Relaxed structures: Cmcm Pd3Te2(010) on I4/mmm In(101)

3 cells of Pd3Te2(010) on 10 of In(101), with [101] along [3-1-3]; the film is strained by +3.6% and −0.7% in the plane and −1.6% along its normal. The learned potential PET-MAD placed the film on the substrate, for up to three pairs of terminations. DFT then relaxed up to 6 Å on each side of the interface, with the rest of the substrate held and the rest of the film rigid, and the same atoms of each slab alone.

The strained slab of Cmcm Pd3Te2(010) alone (36 Pd and 24 Te atoms), relaxed in r2SCAN+rVV10:
60
Lattice="1.6535 8.6457 0 -9.921 5.7638 0 0 0 24" pbc="T T F"
Pd -0.356 2.267 6.855
Pd -4.943 4.088 6.853
Pd -1.083 5.049 6.854
Pd -6.42 8.991 6.854
Pd -2.562 9.951 6.853
Pd -7.146 11.773 6.853
Te -9.54 5.579 7.328
Te -5.683 6.539 7.329
Te -1.824 7.5 7.328
Te -2.649 3.177 7.594
Te -8.712 9.902 7.595
Te -4.854 10.862 7.595
Pd -7.196 4.692 8.655
Pd -3.338 5.652 8.654
Pd 0.52 6.614 8.654
Pd -8.025 7.424 8.654
Pd -4.167 8.384 8.654
Pd -0.309 9.345 8.654
Pd -2.648 3.177 10.234
Pd -8.711 9.901 10.235
Pd -4.852 10.862 10.235
Te -0.187 1.721 10.637
Te -5.11 4.633 10.637
Te -1.252 5.593 10.637
Te -6.25 8.446 10.637
Te -2.392 9.406 10.637
Te -7.315 12.318 10.637
Pd -7.61 6.058 11.101
Pd -3.751 7.019 11.101
Pd 0.106 7.98 11.101
Pd -2.26 1.772 12.698
Pd -3.038 4.581 12.698
Pd 0.82 5.541 12.698
Pd -8.322 8.496 12.698
Pd -4.464 9.457 12.698
Pd -5.242 12.266 12.698
Te -7.617 6.056 13.724
Te -3.759 7.017 13.724
Te 0.099 7.977 13.724
Te -4.578 2.699 13.834
Te -0.72 3.659 13.834
Te -6.783 10.384 13.834
Pd -0.014 1.271 14.89
Pd -5.303 5.09 14.894
Pd -1.445 6.05 14.894
Pd -6.077 7.996 14.89
Pd -2.219 8.956 14.89
Pd -7.508 12.775 14.894
Pd -4.578 2.701 16.448
Pd -0.72 3.661 16.448
Pd -6.783 10.386 16.448
Te -2.069 1.232 16.935
Te -7.085 4.164 16.939
Te -3.227 5.124 16.939
Te 0.631 6.085 16.939
Te -8.132 7.956 16.935
Te -4.274 8.917 16.935
Pd -9.538 5.582 17.159
Pd -5.68 6.543 17.159
Pd -1.822 7.503 17.159

The interface (50 In, 36 Pd and 24 Te atoms), relaxed in r2SCAN+rVV10:
110
Lattice="1.6535 8.6457 0 -9.921 5.7638 0 0 0 38.4" pbc="T T F"
In -1.654 1.05 6.871
In -6.614 3.932 6.871
In -3.307 3.932 6.871
In 0 3.932 6.871
In -8.268 6.814 6.871
In -4.961 6.814 6.871
In -1.653 6.814 6.871
In -6.614 9.696 6.871
In -3.307 9.696 6.871
In -8.268 12.578 6.871
In 0 0.064 9.579
In -4.96 2.946 9.579
In -1.653 2.946 9.579
In -6.614 5.828 9.579
In -3.307 5.828 9.579
In 0 5.828 9.579
In -8.267 8.71 9.579
In -4.96 8.71 9.579
In -1.653 8.71 9.579
In -6.614 11.591 9.579
In -3.307 1.969 12.21
In 0 1.969 12.21
In -8.268 4.851 12.21
In -4.96 4.851 12.21
In -1.654 4.851 12.21
In -6.614 7.733 12.21
In -3.307 7.733 12.21
In 0 7.733 12.21
In -8.268 10.615 12.21
In -4.96 10.615 12.21
In -4.929 6.76 14.735
In -6.568 3.832 14.784
In -1.444 6.539 14.79
In -8.108 12.346 14.9
In -2.872 3.301 14.965
In 0.329 3.689 14.958
In -8.127 6.678 14.956
In -3.178 9.431 15.05
In 0.266 9.289 15.179
In -6.382 9.546 15.154
In -3.436 5.443 16.918
In -3.641 11.71 17.405
In -1.42 7.974 17.531
In -6.333 6.451 17.559
In -0.515 4.684 17.686
In -9.488 5.715 17.671
In -7.14 11.269 17.693
Te -4.529 8.935 18.79
Te -2.573 2.011 18.955
Te -8.447 8.458 19.047
In -7.073 4.461 19.706
In 0.438 6.772 19.705
In -3.166 5.685 19.781
Pd -2.171 8.409 20.141
Pd -6.526 10.275 20.121
Pd -3.43 11.128 20.075
Pd -0.302 0.779 20.16
Pd -0.866 3.675 20.224
Pd -6.234 7.282 20.214
Pd -7.454 12.733 21.543
Pd -5.094 5.004 21.61
Pd -1.305 6.067 21.744
Te -8.796 10.384 22.147
Te -8.024 6.491 22.206
Te -2.759 3.636 22.28
Te -4.154 7.494 22.279
Te -0.315 8.545 22.289
Te -5.031 11.256 22.298
Pd -6.503 8.873 22.643
Pd -2.661 9.914 22.622
Pd -0.391 2.224 22.662
Pd -5.857 6.426 24.219
Pd -5.064 3.688 24.286
Pd -1.211 4.647 24.289
Pd -2.001 7.403 24.266
Pd -7.292 11.387 24.263
Pd -8.038 14.127 24.252
Te -0.5 2.186 25.278
Te -6.562 8.91 25.278
Te -2.704 9.871 25.278
Te -7.389 4.587 25.448
Te -3.53 5.548 25.448
Te 0.328 6.509 25.448
Pd -2.8 3.117 26.425
Pd -8.119 7.02 26.427
Pd -4.261 7.981 26.427
Pd -0.403 8.941 26.427
Pd -8.863 9.841 26.425
Pd -5.004 10.802 26.425
Pd -7.401 4.585 28.002
Pd -3.543 5.545 28.002
Pd 0.315 6.506 28.002
Te -0.017 0.355 28.653
Te -4.875 3.044 28.656
Te -1.017 4.004 28.656
Te -6.079 7.079 28.653
Te -2.221 8.04 28.653
Te -7.08 10.729 28.656
Pd -2.448 1.7 28.895
Pd -8.511 8.425 28.895
Pd -4.653 9.385 28.895
Pd -3.143 4.219 30.36
Pd 0.715 5.179 30.36
Pd -7.81 5.914 30.36
Pd -3.952 6.874 30.36
Pd -0.093 7.835 30.36
Pd -5.348 11.904 30.36
Te -5.476 5.067 31.655
Te -1.618 6.027 31.655
Te -7.68 12.752 31.655

The strained slab of Cmcm Pd3Te2(010) alone (36 Pd and 24 Te atoms), relaxed in r2SCAN+rVV10:
60
Lattice="1.6535 8.6457 0 -9.921 5.7638 0 0 0 25.6" pbc="T T F"
Te -2.458 1.718 6.546
Te -8.521 8.443 6.546
Te -4.662 9.403 6.546
Pd -0.129 0.84 7.769
Pd -0.929 3.555 7.772
Pd -6.193 7.564 7.77
Pd -2.334 8.525 7.771
Pd -6.991 10.28 7.771
Pd -3.134 11.241 7.771
Pd -5.486 5.081 9.253
Pd -1.628 6.041 9.254
Pd -7.691 12.766 9.252
Te -3.073 3.743 9.51
Te 0.786 4.704 9.51
Te -7.903 6.417 9.507
Te -4.044 7.378 9.509
Te -0.185 8.338 9.507
Te -5.277 11.429 9.509
Pd -0.525 2.197 10.151
Pd -6.588 8.922 10.151
Pd -2.734 9.883 10.151
Pd -5.145 3.682 11.783
Pd -1.287 4.642 11.784
Pd -5.875 6.473 11.782
Pd -2.018 7.434 11.783
Pd -7.351 11.367 11.783
Pd -8.08 14.158 11.782
Te -0.55 2.195 12.717
Te -6.613 8.919 12.717
Te -2.755 9.88 12.717
Te -7.439 4.597 12.887
Te -3.581 5.558 12.887
Te 0.277 6.518 12.887
Pd -2.85 3.127 13.864
Pd -8.17 7.03 13.866
Pd -4.312 7.99 13.866
Pd -0.454 8.951 13.866
Pd -8.913 9.851 13.864
Pd -5.055 10.812 13.864
Pd -7.452 4.595 15.441
Pd -3.594 5.555 15.441
Pd 0.264 6.516 15.441
Te -0.067 0.364 16.092
Te -4.926 3.053 16.095
Te -1.068 4.014 16.095
Te -6.13 7.089 16.092
Te -2.272 8.049 16.092
Te -7.13 10.738 16.095
Pd -2.499 1.71 16.334
Pd -8.562 8.434 16.334
Pd -4.704 9.395 16.334
Pd -3.194 4.229 17.799
Pd 0.664 5.189 17.799
Pd -7.861 5.923 17.799
Pd -4.002 6.884 17.799
Pd -0.144 7.845 17.799
Pd -5.399 11.914 17.799
Te -5.527 5.076 19.094
Te -1.668 6.037 19.094
Te -7.731 12.761 19.094

The interface (50 In, 36 Pd and 24 Te atoms), relaxed in r2SCAN+rVV10:
110
Lattice="1.6535 8.6457 0 -9.921 5.7638 0 0 0 38.4" pbc="T T F"
In -1.654 1.05 7.493
In -6.614 3.932 7.493
In -3.307 3.932 7.493
In 0 3.932 7.493
In -8.268 6.814 7.493
In -4.961 6.814 7.493
In -1.653 6.814 7.493
In -6.614 9.696 7.493
In -3.307 9.696 7.493
In -8.268 12.578 7.493
In 0 0.064 10.201
In -4.96 2.946 10.201
In -1.653 2.946 10.201
In -6.614 5.828 10.201
In -3.307 5.828 10.201
In 0 5.828 10.201
In -8.267 8.71 10.201
In -4.96 8.71 10.201
In -1.653 8.71 10.201
In -6.614 11.591 10.201
In -3.307 1.969 12.832
In 0 1.969 12.832
In -8.268 4.851 12.832
In -4.96 4.851 12.832
In -1.654 4.851 12.832
In -6.614 7.733 12.832
In -3.307 7.733 12.832
In 0 7.733 12.832
In -8.268 10.615 12.832
In -4.96 10.615 12.832
In -1.755 1.117 15.548
In -4.973 6.817 15.536
In -8.332 6.86 15.486
In -3.318 9.829 15.492
In -8.376 12.591 15.502
In -5.102 12.561 15.505
In -1.723 6.797 15.585
In -6.782 9.767 15.622
In -0.202 3.907 15.651
In -3.487 3.994 15.972
In -4.671 8.685 18.004
In -6.542 5.557 18.141
In -9.79 5.777 18.063
In 0.422 5.683 18.289
In -8.131 8.52 18.291
In -1.354 8.753 18.279
In -2.786 5.862 18.529
In -3.38 11.537 18.538
In -1.545 2.987 18.572
In -6.502 11.478 18.601
Pd -6.184 7.522 19.89
Pd -3.185 8.184 20.284
Pd -1.057 0.691 20.425
Te -8.496 5.043 20.963
Te -0.647 6.858 20.985
Te -1.866 10.644 21.027
Te 0.361 3.112 21.074
Te -4.509 5.757 21.06
Te -5.737 9.821 21.136
Pd -2.04 4.427 21.201
Pd -8.123 11.26 21.218
Pd -6.014 3.514 21.25
Pd -6.71 5.994 22.822
Pd -2.789 6.862 22.902
Pd 1.046 7.869 22.917
Pd -7.468 8.77 22.949
Pd -3.609 9.656 22.911
Pd -1.422 2.05 22.962
Te -5.969 3.53 23.988
Te -2.091 4.465 24.013
Te -8.151 11.206 24.008
Te -8.985 6.864 24.124
Te -5.132 7.792 24.118
Te -1.279 8.77 24.124
Pd -3.676 2.566 25.099
Pd 0.211 3.553 25.119
Pd -4.367 5.363 25.145
Pd -0.513 6.348 25.118
Pd -5.85 10.265 25.133
Pd -6.59 13.066 25.134
Pd -8.966 6.862 26.748
Pd -5.108 7.822 26.748
Pd -1.25 8.783 26.748
Te -1.525 2.514 27.194
Te -6.483 5.438 27.192
Te -2.625 6.398 27.192
Te 1.233 7.359 27.192
Te -7.588 9.238 27.194
Te -3.73 10.199 27.194
Pd -4.005 3.978 27.602
Pd -0.147 4.939 27.602
Pd -6.21 11.663 27.602
Pd -8.555 5.499 29.174
Pd -4.697 6.46 29.174
Pd -0.839 7.42 29.174
Pd -9.399 8.219 29.176
Pd -5.541 9.18 29.176
Pd -1.683 10.14 29.176
Te -4.009 3.977 30.252
Te -0.15 4.938 30.252
Te -6.213 11.662 30.252
Te -0.987 0.611 30.532
Te -7.049 7.335 30.532
Te -3.191 8.296 30.532
Pd -1.722 3.062 30.998
Pd -6.296 4.89 30.998
Pd -2.438 5.851 30.998
Pd -7.785 9.787 30.998
Pd -3.926 10.747 30.998
Pd -8.501 12.575 30.998

The strained slab of Cmcm Pd3Te2(010) alone (36 Pd and 24 Te atoms), relaxed in r2SCAN+rVV10:
60
Lattice="1.6535 8.6457 0 -9.921 5.7638 0 0 0 24" pbc="T T F"
Te -4.481 9.786 6.649
Te -2.293 1.945 6.655
Te -7.461 5.525 6.704
Te -3.758 6.398 6.737
Te 0.115 7.149 6.813
Te -8.578 8.806 6.885
Pd -2.162 8.499 6.987
Pd 0.054 0.734 7.131
Pd -6.038 7.702 7.194
Pd -4.56 12.136 7.737
Pd -2.983 4.17 7.853
Pd -0.189 4.867 8.245
Pd -1.312 2.199 9.152
Pd -2.642 6.74 9.189
Pd -3.553 9.837 9.17
Pd -6.7 5.86 9.278
Pd 0.938 7.739 9.301
Pd -7.523 8.755 9.334
Te -8.181 11.151 10.115
Te -2.13 4.433 10.305
Te -9.061 6.81 10.336
Te -5.111 7.827 10.261
Te -1.306 8.838 10.309
Te -4.361 12.136 10.263
Pd -3.734 2.574 11.399
Pd 0.225 3.525 11.38
Pd -4.488 5.428 11.364
Pd -0.592 6.377 11.381
Pd -5.895 10.198 11.371
Pd -6.698 13.043 11.368
Pd -8.978 6.871 12.97
Pd -5.12 7.831 12.97
Pd -1.262 8.792 12.97
Te -1.537 2.523 13.417
Te -6.495 5.447 13.415
Te -2.637 6.407 13.415
Te 1.221 7.368 13.415
Te -7.6 9.247 13.417
Te -3.742 10.208 13.417
Pd -4.017 3.987 13.825
Pd -0.159 4.948 13.825
Pd -6.222 11.672 13.825
Pd -8.567 5.508 15.396
Pd -4.709 6.469 15.396
Pd -0.851 7.429 15.396
Pd -9.411 8.229 15.398
Pd -5.553 9.189 15.398
Pd -1.695 10.15 15.398
Te -4.021 3.986 16.474
Te -0.162 4.947 16.474
Te -6.225 11.671 16.474
Te -0.999 0.62 16.755
Te -7.061 7.345 16.755
Te -3.203 8.305 16.755
Pd -1.734 3.071 17.22
Pd -6.308 4.9 17.221
Pd -2.45 5.86 17.221
Pd -7.796 9.796 17.22
Pd -3.938 10.757 17.22
Pd -8.513 12.585 17.221
